Relaxed structures from a DFT study of interstitial C in Al7BN8 (Cm)

They can include metastable forms and reference structures, such as a clean host or a free molecule. Learned potentials proposed many of the starting structures, and made any amorphous part.

A periodic cell (Al42B6CN48, charge +2), relaxed in r2SCAN:
97
Lattice="9.7657 0 0.0055 4.8829 -9.1373 0.0027 -0.0177 0 -10.5579" pbc="T T T"
Al 5.011 -6.108 -10.538
N 12.903 -6.114 -10.534
N 7.977 -3.053 -10.534
N 3.102 -0.009 -10.488
Al 4.983 -0.005 -10.533
Al 2.395 -1.567 -9.8
Al 12.253 -7.603 -9.673
Al 2.475 -4.635 -9.661
Al 7.312 -1.563 -9.68
N 10.308 -1.547 -9.685
N 5.511 -7.666 -9.617
Al 7.392 -7.62 -9.621
N 10.372 -7.595 -9.637
N 5.47 -4.558 -9.632
N 10.358 -4.606 -9.628
Al 7.344 -4.532 -9.643
N 5.43 -1.561 -9.634
Al 9.668 -1.734 -7.967
Al 4.904 -7.597 -7.894
Al 9.967 -7.565 -7.85
Al 4.941 -4.61 -7.863
Al 9.803 -4.604 -7.861
N 2.847 -1.569 -7.905
Al 4.943 -1.549 -7.863
N 12.782 -7.54 -7.802
N 3.036 -4.753 -7.807
N 7.888 -4.392 -7.795
N 7.818 -1.672 -7.82
N 8.063 -7.516 -7.707
C 2.118 -0.528 -7.317
N 0.778 -0.262 -7.159
N 5.548 -6.138 -6.993
N 10.629 -6.074 -6.98
B 12.231 -6.075 -6.967
Al 2.419 -3.208 -6.965
N 5.659 -3.068 -7.01
N 10.368 -3.105 -6.994
B 7.296 -3.041 -7.009
N 5.472 -0.015 -6.987
Al 7.347 -0.032 -6.99
Al 7.378 -5.95 -6.917
B 7.824 -8.586 -6.685
N 12.772 -6.062 -5.398
N 7.849 -3.014 -5.397
N 12.896 -9.123 -5.273
Al 4.89 -6.078 -5.269
N 3.127 -2.999 -5.284
Al 9.749 -3.038 -5.267
Al 9.883 -9.091 -5.192
N 7.997 -8.942 -5.239
Al 9.915 -6.058 -5.228
N 8.03 -6.022 -5.209
Al 5.009 -3.034 -5.249
Al 0.104 -0.005 -5.225
N 5.515 -7.59 -4.368
Al 12.3 -7.608 -4.354
N 5.496 -4.582 -4.354
Al 2.506 -4.507 -4.353
Al 7.384 -1.483 -4.352
N 10.413 -1.524 -4.375
N 10.438 -7.584 -4.324
Al 7.376 -4.542 -4.33
N 10.395 -4.512 -4.348
Al 2.525 -1.517 -4.342
N 5.504 -1.491 -4.342
Al 7.392 -7.453 -4.244
Al 4.958 -7.625 -2.568
Al 9.871 -7.586 -2.552
Al 4.965 -4.553 -2.571
Al 9.846 -4.578 -2.579
Al 4.961 -1.53 -2.561
Al 9.86 -1.507 -2.578
N 12.82 -7.739 -2.517
N 7.946 -7.451 -2.454
N 7.93 -4.682 -2.501
N 3.051 -4.437 -2.528
N 3.049 -1.626 -2.513
N 7.938 -1.391 -2.524
N 10.595 -3.048 -1.753
N 5.556 -9.131 -1.712
Al 7.393 -9.112 -1.684
N 10.592 -9.133 -1.725
N 5.719 -6.091 -1.735
B 7.35 -6.081 -1.69
N 10.443 -6.074 -1.698
Al 12.281 -6.089 -1.702
B 2.456 -3.078 -1.736
N 5.547 -3.042 -1.712
Al 7.384 -3.039 -1.705
B 7.345 -0.001 -1.722
N 2.975 -3.092 -0.159
N 7.868 -6.083 -0.09
N 7.855 -0.015 -0.128
Al 9.765 -6.094 0.002
Al 4.871 -3.071 -0.009
Al 9.861 -3.092 -0.023
Al 9.75 -0.014 -0.007

A periodic cell (Al42B6CN48, charge +4), relaxed in r2SCAN:
97
Lattice="9.7657 0 0.0055 4.8829 -9.1373 0.0027 -0.0177 0 -10.5579" pbc="T T T"
Al 9.953 -6.094 -10.531
Al 9.928 -3.05 -10.542
Al 5.045 0 -10.546
N 8.045 -6.093 -10.121
Al 7.307 -7.811 -9.727
N 10.486 -7.612 -9.654
Al 12.345 -7.591 -9.666
Al 2.578 -4.598 -9.672
N 10.484 -4.576 -9.654
Al 7.307 -4.375 -9.726
Al 2.467 -1.53 -9.653
N 5.496 -7.657 -9.642
N 5.495 -4.531 -9.642
N 5.475 -1.55 -9.616
Al 7.35 -1.523 -9.648
N 10.358 -1.498 -9.614
C 8.181 -6.095 -8.764
N 8.124 -7.271 -8.077
N 8.125 -4.918 -8.077
Al 10.048 -7.585 -7.883
Al 10.045 -4.601 -7.884
Al 9.798 -1.575 -7.857
Al 4.915 -1.474 -7.86
Al 4.973 -7.623 -7.848
N 12.841 -7.495 -7.794
N 3.076 -4.694 -7.797
Al 4.973 -4.566 -7.847
N 7.868 -1.638 -7.74
N 2.984 -1.412 -7.744
N 10.4 -9.117 -6.994
Al 12.254 -9.075 -6.954
N 5.549 -6.095 -6.983
N 10.68 -6.092 -6.987
B 12.274 -6.09 -6.953
Al 2.487 -3.111 -6.958
N 10.4 -3.07 -6.994
N 5.722 -2.987 -6.981
N 0.841 -0.063 -6.983
Al 7.33 -6.094 -6.811
B 7.178 -2.618 -6.762
B 2.294 -0.436 -6.764
N 12.749 -6.094 -5.379
N 7.829 -2.981 -5.423
N 2.946 -0.07 -5.426
Al 4.856 -6.095 -5.253
Al 9.754 -3.039 -5.274
Al 4.87 -0.01 -5.277
N 12.875 -9.126 -5.241
N 8.035 -6.094 -5.199
Al 9.921 -6.094 -5.25
N 3.11 -3.064 -5.246
Al 4.966 -3.042 -5.214
Al 0.083 -0.01 -5.218
N 10.35 -7.65 -4.359
N 5.492 -7.599 -4.364
Al 7.353 -7.628 -4.4
Al 12.236 -7.64 -4.351
N 5.493 -4.59 -4.365
Al 7.355 -4.561 -4.399
Al 2.472 -4.549 -4.355
N 10.35 -4.536 -4.359
N 5.478 -1.494 -4.351
Al 2.466 -1.615 -4.314
N 10.362 -1.555 -4.348
Al 7.349 -1.437 -4.308
Al 4.923 -7.662 -2.592
Al 9.842 -7.602 -2.581
N 7.889 -7.454 -2.55
Al 9.843 -4.585 -2.58
Al 4.927 -4.527 -2.593
Al 4.948 -1.528 -2.571
Al 9.83 -1.522 -2.568
N 12.788 -7.75 -2.518
N 7.89 -4.736 -2.55
N 3.028 -4.443 -2.523
N 3.035 -1.66 -2.518
N 7.919 -1.397 -2.515
B 7.215 -6.096 -2.21
N 5.756 -6.095 -1.797
N 10.585 -9.133 -1.742
B 12.218 -9.129 -1.717
N 10.418 -6.094 -1.719
Al 12.276 -6.095 -1.714
B 2.453 -3.056 -1.724
N 10.585 -3.052 -1.742
N 5.546 -3.046 -1.715
Al 7.375 -3.027 -1.72
N 0.664 -0.005 -1.718
Al 2.493 -0.028 -1.722
N 2.995 -3.041 -0.129
N 7.876 -0.013 -0.126
Al 5.053 -6.094 -0.007
N 12.964 -6.094 -0.004
Al 4.868 -3.017 -0.016
N 8.058 -2.994 0
N 3.175 -0.056 -0.002
Al 9.749 -0.033 -0.014

A periodic cell (Al42B6CN48), relaxed in r2SCAN:
97
Lattice="9.7657 0 0.0055 4.8829 -9.1373 0.0027 -0.0177 0 -10.5579" pbc="T T T"
N 12.872 -6.12 -10.547
Al 9.896 -3.055 -10.55
N 3.117 -0.007 -10.542
Al 4.995 -0.005 -10.528
Al 7.302 -4.553 -9.76
Al 7.359 -7.646 -9.669
Al 2.534 -4.601 -9.683
N 5.409 -4.572 -9.686
N 10.432 -4.598 -9.678
Al 2.462 -1.492 -9.656
N 5.478 -7.648 -9.646
N 10.341 -7.581 -9.628
Al 12.228 -7.588 -9.641
N 5.467 -1.56 -9.62
Al 7.354 -1.61 -9.608
N 10.349 -1.504 -9.633
N 8.183 -4.997 -8.038
C 7.499 -3.819 -7.955
Al 4.946 -7.591 -7.872
Al 9.813 -7.634 -7.855
Al 10.046 -4.657 -7.886
Al 4.949 -4.538 -7.871
Al 4.896 -1.474 -7.851
Al 9.818 -1.517 -7.852
N 7.899 -7.844 -7.807
N 12.807 -7.451 -7.791
N 3.014 -4.677 -7.804
N 7.912 -1.494 -7.76
N 2.988 -1.407 -7.802
N 5.687 -9.13 -7.013
N 10.401 -9.12 -6.979
Al 12.239 -9.048 -6.952
Al 7.381 -6.283 -6.954
N 5.559 -6.066 -7.011
N 10.641 -6.148 -6.984
B 12.241 -6.118 -6.977
N 10.374 -3.072 -7.012
Al 2.475 -3.041 -6.976
B 2.434 -0.029 -7.02
N 5.585 -2.959 -6.945
B 7.254 -2.782 -6.856
N 12.755 -6.08 -5.386
N 2.963 -0.001 -5.397
Al 4.987 -9.124 -5.26
Al 9.741 -9.124 -5.263
Al 4.879 -6.071 -5.282
N 8.004 -6.091 -5.255
Al 9.884 -6.09 -5.252
N 7.83 -2.967 -5.345
Al 9.73 -3.03 -5.279
N 12.878 -9.101 -5.234
N 3.08 -3.034 -5.241
Al 4.944 -3.015 -5.207
N 5.489 -7.577 -4.369
Al 7.365 -7.587 -4.354
N 5.475 -4.572 -4.362
Al 7.352 -4.576 -4.387
Al 2.471 -4.533 -4.364
N 10.355 -4.534 -4.37
Al 2.463 -1.539 -4.359
N 10.354 -1.534 -4.36
N 10.368 -7.627 -4.347
Al 12.248 -7.622 -4.343
N 5.468 -1.471 -4.331
Al 7.348 -1.435 -4.325
Al 4.937 -7.625 -2.59
Al 9.825 -7.602 -2.572
N 7.904 -4.685 -2.557
Al 4.946 -4.558 -2.58
Al 9.816 -4.576 -2.59
Al 4.934 -1.52 -2.562
Al 9.824 -1.503 -2.578
N 12.791 -7.733 -2.51
N 7.909 -7.503 -2.534
N 3.027 -4.441 -2.526
N 3.02 -1.647 -2.524
N 7.908 -1.37 -2.507
N 5.691 -6.098 -1.761
N 10.583 -3.041 -1.754
N 5.528 -9.132 -1.715
N 10.576 -9.129 -1.721
B 7.328 -6.113 -1.742
N 10.409 -6.084 -1.725
Al 12.248 -6.09 -1.704
B 2.442 -3.04 -1.735
N 5.535 -3.039 -1.723
Al 7.378 -3.035 -1.734
Al 2.486 -0.002 -1.704
B 7.325 -0.007 -1.699
N 7.84 -6.109 -0.205
N 2.977 -3.032 -0.142
N 7.842 -0.015 -0.102
Al 4.987 -6.124 -0.01
Al 9.746 -6.08 -0.009
N 8.047 -3.052 -0.033
Al 4.864 -3.039 -0.014
Al 9.74 -0.011 0.003

A periodic cell (Al42B6CN48, atomic moments summing to 1.2 μB), relaxed in r2SCAN:
97
Lattice="9.7657 0 0.0055 4.8829 -9.1373 0.0027 -0.0177 0 -10.5579" pbc="T T T"
Al 9.871 -9.128 -10.53
N 12.895 -6.106 -10.546
N 8.005 -3.06 -10.523
Al 9.893 -3.05 -10.546
N 3.113 -0.011 -10.549
Al 7.346 -4.618 -9.794
Al 7.363 -7.661 -9.665
Al 2.556 -4.588 -9.684
N 5.471 -4.551 -9.659
N 10.463 -4.593 -9.712
Al 2.455 -1.494 -9.659
N 5.484 -7.642 -9.643
N 10.343 -7.572 -9.628
Al 12.233 -7.572 -9.637
Al 7.347 -1.556 -9.617
N 5.466 -1.537 -9.619
N 10.339 -1.498 -9.638
N 8.248 -5.089 -8.144
Al 4.934 -7.605 -7.87
Al 9.804 -7.616 -7.853
Al 10.069 -4.654 -7.927
Al 9.793 -1.533 -7.855
Al 4.872 -1.443 -7.853
N 7.885 -7.868 -7.805
N 12.802 -7.459 -7.796
N 3.036 -4.673 -7.808
Al 5.009 -4.519 -7.832
N 7.879 -1.527 -7.772
N 2.972 -1.408 -7.812
C 7.441 -4.094 -7.666
N 10.393 -9.1 -6.979
Al 12.231 -9.062 -6.958
Al 7.362 -6.282 -6.982
N 5.537 -6.097 -7.002
N 10.649 -6.135 -6.994
B 12.247 -6.117 -6.98
N 10.369 -3.082 -7.021
Al 2.477 -3.043 -6.981
N 0.785 -0.008 -7.021
B 2.42 -0.039 -7.033
N 5.553 -2.892 -6.935
B 7.195 -2.798 -6.877
N 12.751 -6.076 -5.383
N 2.954 -0.001 -5.396
Al 4.982 -9.121 -5.262
Al 9.733 -9.119 -5.265
Al 4.872 -6.072 -5.28
N 8.004 -6.079 -5.282
Al 9.886 -6.08 -5.266
N 7.82 -2.953 -5.332
Al 9.722 -3.028 -5.287
N 12.871 -9.099 -5.234
N 3.071 -3.029 -5.241
Al 4.934 -2.995 -5.203
N 5.486 -7.574 -4.366
Al 7.365 -7.58 -4.372
N 10.363 -7.619 -4.354
N 5.474 -4.565 -4.368
Al 7.353 -4.568 -4.395
Al 2.467 -4.527 -4.365
N 10.351 -4.529 -4.372
Al 2.455 -1.537 -4.361
N 10.346 -1.531 -4.362
Al 12.242 -7.618 -4.349
N 5.463 -1.458 -4.319
Al 7.343 -1.43 -4.316
Al 4.939 -7.62 -2.589
Al 9.826 -7.597 -2.582
N 7.91 -7.5 -2.55
Al 9.821 -4.57 -2.594
Al 4.951 -4.548 -2.583
Al 4.932 -1.516 -2.555
Al 9.823 -1.5 -2.58
N 12.791 -7.731 -2.513
N 7.907 -4.682 -2.548
N 3.03 -4.434 -2.526
N 3.017 -1.646 -2.523
N 7.909 -1.369 -2.491
N 5.695 -6.09 -1.757
B 7.335 -6.12 -1.758
N 10.578 -3.035 -1.75
N 5.529 -9.127 -1.718
Al 7.369 -9.135 -1.709
N 10.576 -9.121 -1.721
B 12.21 -9.128 -1.698
N 10.42 -6.082 -1.738
Al 12.259 -6.083 -1.705
B 2.45 -3.034 -1.733
N 5.542 -3.035 -1.714
Al 7.383 -3.033 -1.71
N 7.862 -6.137 -0.226
N 12.729 -9.134 -0.102
N 2.997 -3.026 -0.142
Al 14.628 -9.136 0.003
Al 5.008 -6.109 0.003
Al 9.769 -6.083 -0.023
Al 4.885 -3.027 -0.001

A periodic cell (Al42B6CN48, charge -2), relaxed in r2SCAN:
97
Lattice="9.7657 0 0.0055 4.8829 -9.1373 0.0027 -0.0177 0 -10.5579" pbc="T T T"
N 8.015 -9.117 -10.501
Al 9.884 -9.114 -10.504
Al 4.984 -6.106 -10.525
Al 9.735 -6.053 -10.509
N 12.885 -6.089 -10.516
Al 4.878 -3.028 -10.541
N 8.007 -3.035 -10.538
Al 9.904 -3.04 -10.516
Al 9.744 -0.002 -10.532
Al 7.331 -4.615 -9.832
Al 7.397 -1.482 -9.675
N 10.443 -1.491 -9.678
N 5.484 -7.635 -9.611
Al 7.38 -7.611 -9.58
N 10.361 -7.568 -9.602
Al 12.252 -7.579 -9.601
Al 2.515 -4.578 -9.631
N 10.434 -4.56 -9.634
N 5.471 -4.537 -9.637
Al 2.529 -1.489 -9.627
N 5.505 -1.539 -9.619
N 8.068 -5.219 -8.338
N 8.106 -1.099 -8.08
Al 9.864 -1.457 -7.903
Al 4.936 -7.62 -7.83
Al 9.808 -7.593 -7.821
N 12.796 -7.361 -7.755
N 3.054 -4.658 -7.785
Al 4.965 -4.595 -7.829
Al 9.844 -4.566 -7.82
Al 5.007 -1.501 -7.817
N 3.095 -1.423 -7.793
N 7.91 -7.871 -7.72
C 8.07 -4.287 -7.12
N 5.747 -9.127 -6.988
N 10.434 -9.108 -6.958
Al 12.278 -9.02 -6.993
N 5.539 -6.11 -6.966
N 10.628 -6.089 -6.984
B 12.226 -6.068 -6.989
Al 2.52 -3.021 -6.968
N 10.478 -2.96 -7.033
B 2.475 -0.025 -6.981
Al 7.388 -6.196 -6.927
N 5.636 -3.056 -6.903
B 7.118 -3.353 -6.551
N 12.754 -6.07 -5.356
Al 9.646 -3.098 -5.382
N 2.975 -0.054 -5.351
Al 9.744 -9.122 -5.252
Al 4.873 -6.105 -5.255
Al 9.843 -6.079 -5.265
Al 0.104 -0.03 -5.266
N 12.875 -9.108 -5.24
N 7.985 -6.21 -5.157
N 3.1 -3.055 -5.213
Al 4.95 -3.038 -5.161
N 7.748 -2.986 -5.145
Al 12.246 -7.612 -4.359
Al 2.449 -4.542 -4.355
N 10.337 -4.541 -4.361
N 10.325 -1.585 -4.364
Al 7.343 -7.669 -4.322
N 5.469 -7.623 -4.339
N 10.375 -7.624 -4.338
Al 7.357 -4.66 -4.34
N 5.47 -4.612 -4.322
Al 2.437 -1.58 -4.349
N 5.45 -1.468 -4.306
Al 7.327 -1.415 -4.294
Al 4.926 -7.634 -2.57
Al 9.821 -7.594 -2.565
Al 4.94 -4.566 -2.555
Al 9.819 -4.581 -2.578
Al 9.821 -1.516 -2.58
N 12.783 -7.714 -2.521
N 7.906 -7.539 -2.515
N 7.906 -4.714 -2.508
N 3.021 -4.439 -2.506
N 3.008 -1.656 -2.495
Al 4.923 -1.517 -2.542
N 7.906 -1.356 -2.489
N 10.568 -9.122 -1.713
B 12.224 -9.104 -1.7
N 5.68 -6.107 -1.733
B 7.346 -6.149 -1.734
N 10.412 -6.084 -1.693
Al 12.249 -6.083 -1.677
B 2.45 -3.041 -1.706
N 5.542 -3.041 -1.707
Al 7.387 -3.034 -1.721
N 10.577 -3.047 -1.73
N 0.646 -0.002 -1.712
Al 2.486 -0.007 -1.66
N 12.739 -9.086 -0.185
N 7.854 -6.15 -0.247
N 3.016 -3.035 -0.125

A periodic cell (Al42B6CN48, charge -1, atomic moments summing to 0.6 μB), relaxed in r2SCAN:
97
Lattice="9.7657 0 0.0055 4.8829 -9.1373 0.0027 -0.0177 0 -10.5579" pbc="T T T"
Al 9.867 -9.128 -10.521
N 8.001 -3.072 -10.528
Al 9.888 -3.064 -10.533
N 3.109 -0.004 -10.546
N 5.379 -4.567 -9.756
N 5.483 -7.646 -9.652
Al 7.365 -7.644 -9.658
Al 2.603 -4.599 -9.669
Al 7.288 -4.596 -9.703
N 10.499 -4.588 -9.703
Al 2.453 -1.491 -9.657
N 10.332 -7.569 -9.626
Al 12.221 -7.581 -9.634
Al 7.349 -1.584 -9.603
N 5.462 -1.545 -9.62
N 10.339 -1.501 -9.641
N 8.307 -5.089 -8.109
Al 4.94 -7.602 -7.875
Al 10.068 -4.649 -7.915
Al 5.197 -4.484 -7.873
Al 9.801 -1.542 -7.855
N 7.883 -7.868 -7.796
Al 9.799 -7.592 -7.847
N 12.811 -7.467 -7.8
N 3.073 -4.684 -7.797
C 7.297 -4.09 -7.786
N 7.897 -1.525 -7.771
N 2.977 -1.408 -7.812
Al 4.876 -1.438 -7.847
N 10.395 -9.083 -6.983
Al 12.234 -9.066 -6.963
Al 7.383 -6.243 -6.999
N 5.547 -6.114 -6.999
N 10.679 -6.131 -6.987
B 12.269 -6.099 -6.991
Al 2.509 -3.061 -6.983
N 10.397 -3.075 -7.011
N 0.789 -0.012 -7.023
B 2.42 -0.036 -7.033
N 5.554 -2.845 -6.896
B 7.214 -2.841 -6.872
N 12.762 -6.076 -5.373
N 2.958 -0.003 -5.394
Al 4.982 -9.122 -5.269
Al 9.738 -9.118 -5.269
Al 4.878 -6.069 -5.292
N 8.008 -6.082 -5.276
Al 9.891 -6.078 -5.272
N 7.834 -2.964 -5.33
Al 9.731 -3.034 -5.289
N 12.871 -9.104 -5.235
N 3.071 -3.029 -5.227
Al 4.931 -2.991 -5.196
N 5.487 -7.579 -4.372
Al 7.365 -7.579 -4.376
Al 12.243 -7.618 -4.355
N 5.477 -4.564 -4.369
Al 7.357 -4.569 -4.396
Al 2.472 -4.532 -4.361
N 10.356 -4.532 -4.365
Al 2.453 -1.535 -4.36
N 10.344 -1.53 -4.359
N 10.363 -7.617 -4.35
N 5.465 -1.45 -4.312
Al 7.345 -1.442 -4.322
Al 4.933 -7.624 -2.6
Al 9.819 -7.594 -2.577
Al 4.949 -4.552 -2.584
Al 9.812 -4.572 -2.59
Al 4.927 -1.507 -2.557
Al 9.817 -1.502 -2.577
N 12.785 -7.734 -2.517
N 7.906 -7.503 -2.547
N 7.9 -4.683 -2.55
N 3.026 -4.438 -2.521
N 3.012 -1.639 -2.522
N 7.905 -1.373 -2.491
N 5.688 -6.101 -1.777
N 5.521 -9.128 -1.718
Al 7.363 -9.131 -1.705
N 10.571 -9.118 -1.715
B 7.326 -6.113 -1.744
N 10.402 -6.081 -1.727
Al 12.241 -6.087 -1.703
B 2.439 -3.033 -1.721
N 5.536 -3.026 -1.734
Al 7.377 -3.042 -1.702
N 10.567 -3.036 -1.747
B 7.323 0 -1.698
N 7.838 -6.115 -0.215
N 2.982 -3.013 -0.154
N 7.838 -0.008 -0.103
Al 4.983 -6.129 -0.026
Al 9.749 -6.058 0.003
N 12.892 -6.134 0
Al 4.864 -3.025 -0.025
Al 9.738 -0.005 0.004

A periodic cell (Al42B6CN48, charge +1, atomic moments summing to 0.6 μB), relaxed in r2SCAN:
97
Lattice="9.7657 0 0.0055 4.8829 -9.1373 0.0027 -0.0177 0 -10.5579" pbc="T T T"
Al 9.743 -6.099 -10.551
Al 5.016 -6.109 -10.53
N 12.905 -6.111 -10.531
N 7.982 -3.055 -10.533
N 3.113 -0.007 -10.49
Al 4.99 -0.006 -10.528
Al 2.415 -1.56 -9.759
Al 12.259 -7.6 -9.663
Al 2.48 -4.628 -9.655
Al 7.322 -1.565 -9.67
N 10.314 -1.546 -9.671
N 5.508 -7.66 -9.615
Al 7.391 -7.643 -9.578
N 10.382 -7.594 -9.638
N 5.47 -4.553 -9.631
N 10.36 -4.61 -9.625
Al 7.346 -4.536 -9.64
N 5.447 -1.563 -9.64
Al 4.911 -7.639 -7.875
Al 4.936 -4.616 -7.858
Al 9.805 -4.595 -7.854
N 2.899 -1.659 -7.936
Al 9.685 -1.69 -7.931
Al 4.906 -1.559 -7.872
Al 9.973 -7.56 -7.848
N 12.772 -7.532 -7.795
N 3.033 -4.762 -7.8
N 7.887 -4.381 -7.792
N 7.821 -1.676 -7.815
N 8.093 -7.458 -7.704
C 2.12 -0.485 -7.483
N 0.693 -0.205 -7.119
N 5.547 -6.14 -6.993
N 10.634 -6.069 -6.976
B 12.236 -6.079 -6.975
Al 2.434 -3.19 -6.967
N 5.662 -3.069 -7.013
N 10.372 -3.099 -6.989
B 7.294 -3.034 -7.018
N 5.471 -0.022 -6.997
Al 7.346 -0.035 -6.987
Al 7.378 -5.938 -6.912
B 7.797 -8.595 -6.75
N 12.773 -6.068 -5.388
N 7.852 -3.013 -5.386
N 12.891 -9.126 -5.266
N 7.982 -8.938 -5.283
Al 4.891 -6.086 -5.268
N 3.127 -3.008 -5.271
Al 5.006 -3.035 -5.252
Al 9.754 -3.036 -5.264
Al 0.12 -0.023 -5.263
Al 9.862 -9.09 -5.209
Al 9.911 -6.059 -5.23
N 8.027 -6.015 -5.202
N 5.509 -7.599 -4.365
Al 12.299 -7.617 -4.354
N 5.497 -4.582 -4.352
Al 2.506 -4.511 -4.354
Al 2.519 -1.505 -4.371
Al 7.382 -1.479 -4.35
N 10.408 -1.531 -4.361
N 10.433 -7.589 -4.325
Al 7.387 -7.466 -4.264
Al 7.377 -4.54 -4.324
N 10.394 -4.518 -4.342
N 5.499 -1.488 -4.345
Al 4.96 -7.631 -2.571
Al 9.866 -7.59 -2.554
Al 4.962 -4.557 -2.571
Al 9.843 -4.578 -2.573
Al 4.955 -1.527 -2.566
Al 9.862 -1.506 -2.575
N 12.818 -7.741 -2.512
N 7.942 -7.454 -2.462
N 7.928 -4.681 -2.494
N 3.047 -4.442 -2.528
N 3.045 -1.619 -2.526
N 7.936 -1.391 -2.518
N 5.558 -9.133 -1.705
Al 7.396 -9.114 -1.678
N 10.595 -9.133 -1.724
N 5.716 -6.094 -1.732
B 7.348 -6.09 -1.683
N 10.44 -6.078 -1.698
Al 12.28 -6.091 -1.697
B 2.456 -3.076 -1.73
N 5.544 -3.041 -1.716
Al 7.383 -3.038 -1.7
N 10.592 -3.05 -1.746
B 7.348 -0.001 -1.715
N 2.973 -3.088 -0.17
N 7.864 -6.093 -0.085
N 7.864 -0.013 -0.122
Al 4.869 -3.065 -0.01
Al 9.869 -3.086 -0.008
Al 9.762 -0.015 0.006

A periodic cell (Al42B6CN48, charge +3, atomic moments summing to 0.6 μB), relaxed in r2SCAN:
97
Lattice="9.7657 0 0.0055 4.8829 -9.1373 0.0027 -0.0177 0 -10.5579" pbc="T T T"
Al 9.917 -9.133 -10.538
Al 9.915 -6.094 -10.499
Al 9.917 -3.055 -10.537
N 8.025 -3.018 -10.545
N 3.143 -0.033 -10.548
N 8.046 -6.094 -10.161
Al 7.317 -7.759 -9.693
N 10.507 -7.628 -9.663
Al 12.35 -7.593 -9.663
Al 2.584 -4.596 -9.668
N 10.506 -4.559 -9.663
Al 7.317 -4.43 -9.693
Al 2.466 -1.518 -9.652
N 5.491 -7.66 -9.642
N 5.49 -4.527 -9.643
N 5.473 -1.549 -9.618
Al 7.349 -1.533 -9.649
N 10.355 -1.5 -9.615
C 8.404 -6.095 -8.761
N 8.117 -7.317 -8.047
N 8.117 -4.872 -8.046
Al 9.999 -7.566 -7.901
Al 9.997 -4.621 -7.901
Al 9.797 -1.585 -7.857
Al 4.915 -1.465 -7.86
Al 4.981 -7.623 -7.848
N 12.854 -7.497 -7.79
N 3.087 -4.693 -7.794
Al 4.981 -4.565 -7.848
N 7.867 -1.637 -7.74
N 2.984 -1.415 -7.742
N 10.402 -9.107 -6.998
Al 12.247 -9.069 -6.958
N 5.543 -6.094 -6.981
N 10.694 -6.093 -6.982
B 12.27 -6.093 -6.954
Al 2.48 -3.119 -6.963
N 10.4 -3.081 -6.998
N 5.717 -2.979 -6.979
N 0.835 -0.072 -6.98
Al 7.336 -6.095 -6.873
B 7.178 -2.62 -6.766
B 2.294 -0.432 -6.771
N 12.752 -6.094 -5.37
N 7.827 -2.978 -5.421
N 2.945 -0.073 -5.425
Al 4.858 -6.094 -5.259
Al 9.909 -6.094 -5.263
Al 9.754 -3.045 -5.281
Al 4.871 -0.005 -5.284
N 12.87 -9.125 -5.239
N 8.021 -6.094 -5.228
N 3.104 -3.062 -5.245
Al 4.961 -3.039 -5.218
Al 0.078 -0.012 -5.221
N 5.489 -7.6 -4.366
Al 7.352 -7.622 -4.416
N 10.342 -7.645 -4.355
Al 12.23 -7.638 -4.35
Al 2.465 -4.55 -4.356
N 5.489 -4.587 -4.367
Al 7.352 -4.568 -4.415
N 10.343 -4.542 -4.355
N 5.472 -1.492 -4.35
Al 2.461 -1.611 -4.314
N 10.355 -1.557 -4.348
Al 7.345 -1.439 -4.31
Al 4.922 -7.661 -2.594
Al 9.84 -7.597 -2.572
N 7.887 -7.452 -2.562
N 7.886 -4.738 -2.56
Al 9.839 -4.59 -2.572
Al 4.923 -4.527 -2.594
Al 4.945 -1.526 -2.568
Al 9.828 -1.524 -2.566
N 12.788 -7.748 -2.518
N 3.023 -4.442 -2.523
N 3.032 -1.649 -2.517
N 7.917 -1.404 -2.514
B 7.216 -6.096 -2.208
N 5.751 -6.094 -1.805
N 10.583 -9.136 -1.74
B 12.217 -9.135 -1.711
N 10.417 -6.093 -1.705
Al 12.268 -6.095 -1.701
B 2.452 -3.054 -1.716
N 5.546 -3.046 -1.718
Al 7.376 -3.04 -1.71
N 10.583 -3.05 -1.739
N 0.663 -0.004 -1.721
Al 2.493 -0.013 -1.713
N 3 -3.031 -0.133
N 7.883 -0.021 -0.13
Al 5.065 -6.094 -0.003
N 12.976 -6.094 -0.003
Al 4.873 -3.019 -0.013
Al 9.756 -0.03 -0.011
